Relaxed structures: Cu10Sn3 with Zn on 6 of 20 Cu sites and Ga on 3 of 6 Sn sites

The cell and atoms relaxed within their starting symmetry. The learned potential PET-MAD chose the sites of any additives.

The crystal (Cu14Ga3Sn3Zn6), relaxed in r2SCAN:
{"group": "P3", "cell": {"a": 7.256, "c": 7.842}, "sites": [["Cu", "1b", "1/3", "2/3", 0.7314], ["Cu", "1c", "2/3", "1/3", 0.2314], ["Cu", "3d", 0.0284, 0.3498, 0.5536], ["Cu", "3d", 0.0284, 0.3499, 0.9091], ["Cu", "3d", 0.3523, 0.3278, 0.0721], ["Cu", "3d", 0.3523, 0.3278, 0.3907], ["Ga", "3d", 0.0129, 0.3276, 0.2314], ["Sn", "3d", 0.3145, 0.2947, 0.7314], ["Zn", "1a", 0, 0, 0.0279], ["Zn", "1a", 0, 0, 0.4346], ["Zn", "1b", "1/3", "2/3", 0.0599], ["Zn", "1b", "1/3", "2/3", 0.4029], ["Zn", "1c", "2/3", "1/3", 0.5436], ["Zn", "1c", "2/3", "1/3", 0.9193]]}
